Relaxed structures: MgS0.9375Se0.0625/Hg0.3125Zn0.6875Se on InP(001)

Each layer is strained to the substrate's lattice, and an alloy is one quasirandom cell.

A superlattice of the two layers (Hg9Mg24S23Se25Zn15), relaxed in r2SCAN:
96
Lattice="8.3226 0 0 0 8.3226 0 0 0 33.1302" pbc="T T T"
Mg 0.023 8.292 0.702
Mg 0.023 4.188 0.755
Mg 4.139 4.188 0.779
Mg 4.141 8.297 0.756
S 6.247 4.172 2.048
S 6.254 8.314 2.022
S 2.076 4.19 2.107
S 2.069 8.297 2.078
Mg 6.239 2.076 3.344
Mg 2.083 2.076 3.364
Mg 6.244 6.249 3.371
Mg 2.079 6.25 3.422
S 8.316 2.081 4.648
S 4.167 2.08 4.672
S 4.175 6.246 4.701
S 8.308 6.246 4.699
Mg 4.164 0.008 6.003
Mg 8.318 0.021 5.974
Mg 8.318 4.145 5.973
Mg 4.164 4.157 6.003
S 2.065 0.016 7.288
S 6.256 0.017 7.294
S 2.064 4.149 7.295
S 6.257 4.148 7.3
Mg 2.066 2.078 8.632
Mg 6.253 2.078 8.63
Mg 2.009 6.248 8.581
Mg 6.31 6.248 8.579
S 4.162 2.076 9.924
Se 4.162 6.25 9.948
S 8.318 2.067 9.963
S 8.319 6.258 9.982
Mg 8.313 0.013 11.328
Mg 4.165 0.073 11.323
Mg 4.165 4.092 11.302
Mg 8.313 4.151 11.269
S 2.095 0.03 12.632
S 2.072 4.133 12.567
S 6.244 4.139 12.598
S 6.222 0.023 12.662
Mg 2.095 2.109 13.946
Mg 2.108 6.218 13.854
Mg 6.202 6.217 13.91
Mg 6.221 2.108 13.976
S 0.019 6.232 15.096
S 0.009 2.086 15.193
S 4.126 6.09 15.239
S 4.145 2.234 15.305
Zn 4.128 4.187 16.641
Hg 0.056 8.282 16.615
Hg 4.116 8.298 16.581
Hg 0.059 4.193 16.658
Se 6.129 4.29 18.062
Se 2.21 4.162 18.212
Se 6.24 8.209 18.16
Se 2.091 0.005 18.31
Zn 2.104 2.104 19.605
Hg 6.236 2.122 19.574
Zn 2.103 6.222 19.594
Zn 6.221 6.223 19.56
Se 4.186 6.241 20.943
Se 8.3 6.228 20.907
Se 0.115 2.082 21.055
Se 4.054 2.081 21.084
Zn 4.177 4.199 22.332
Zn 8.308 4.197 22.317
Zn 4.178 8.284 22.339
Zn 8.303 8.276 22.334
Se 2.08 4.287 23.604
Se 2.089 8.188 23.636
Se 6.227 -0.001 23.721
Se 6.242 4.158 23.683
Hg 2.107 2.088 25.085
Zn 6.217 2.102 25.07
Zn 2.101 6.219 25.074
Zn 6.216 6.219 25.061
Se 0.003 6.232 26.341
Se 4.149 6.11 26.448
Se 8.193 2.077 26.498
Se 4.288 2.201 26.599
Zn 4.152 4.203 28.029
Hg 0.023 8.256 28.042
Hg 4.149 8.266 27.995
Hg 0.029 4.209 28.069
Se 6.115 4.321 29.497
Se 2.213 4.164 29.568
Se 6.236 8.189 29.626
Se 2.095 0.001 29.684
Zn 2.11 2.109 30.975
Hg 6.231 2.133 30.976
Zn 2.108 6.216 30.979
Zn 6.214 6.217 31.041
Se 0.014 6.211 32.323
Se 0.138 2.105 32.429
Se 4.146 6.232 32.385
Se 4.033 2.091 32.484
